Relaxed crystal structures

GdAg3 (I4/mmm), relaxed in r2SCAN:
{"group": "I4/mmm", "cell": {"a": 4.514, "c": 8.078}, "sites": [["Gd", "2a", 0, 0, 0], ["Ag", "2b", 0, 0, 0.5], ["Ag", "4d", 0, 0.5, 0.25]]}

GdAg2Zn (Fm-3m), relaxed in r2SCAN:
{"group": "Fm-3m", "cell": {"a": 6.84}, "sites": [["Gd", "4a", 0, 0, 0], ["Ag", "8c", 0.25, 0.25, 0.25], ["Zn", "4b", 0.5, 0.5, 0.5]]}

Gd3Ag7In2 (I4/mmm), relaxed in r2SCAN:
{"group": "I4/mmm", "cell": {"a": 4.921, "c": 20.981}, "sites": [["Ag", "2a", 0, 0, 0], ["Gd", "2b", 0, 0, 0.5], ["Gd", "4e", 0, 0, 0.1656], ["In", "4e", 0, 0, 0.3336], ["Ag", "8g", 0, 0.5, 0.0814], ["Ag", "4d", 0, 0.5, 0.25]]}

Gd4Ag9In3 (I4/mmm), relaxed in r2SCAN:
{"group": "I4/mmm", "cell": {"a": 6.839, "c": 14.584}, "sites": [["Ag", "2a", 0, 0, 0], ["In", "2b", 0, 0, 0.5], ["In", "4d", 0, 0.5, 0.25], ["Gd", "4c", 0, 0.5, 0], ["Gd", "4e", 0, 0, 0.2705], ["Ag", "16m", 0.226, 0.226, 0.1274]]}

Gd5Mg2Ag10Cd3 (I4/mmm), relaxed in r2SCAN:
{"group": "I4/mmm", "cell": {"a": 4.953, "c": 34.959}, "sites": [["Cd", "2a", 0, 0, 0], ["Cd", "4e", 0, 0, 0.1999], ["Mg", "4e", 0, 0, 0.3998], ["Gd", "2b", 0, 0, 0.5], ["Gd", "4e", 0, 0, 0.1], ["Gd", "4e", 0, 0, 0.2995], ["Ag", "8g", 0, 0.5, 0.0508], ["Ag", "8g", 0, 0.5, 0.1495], ["Ag", "4d", 0, 0.5, 0.25]]}
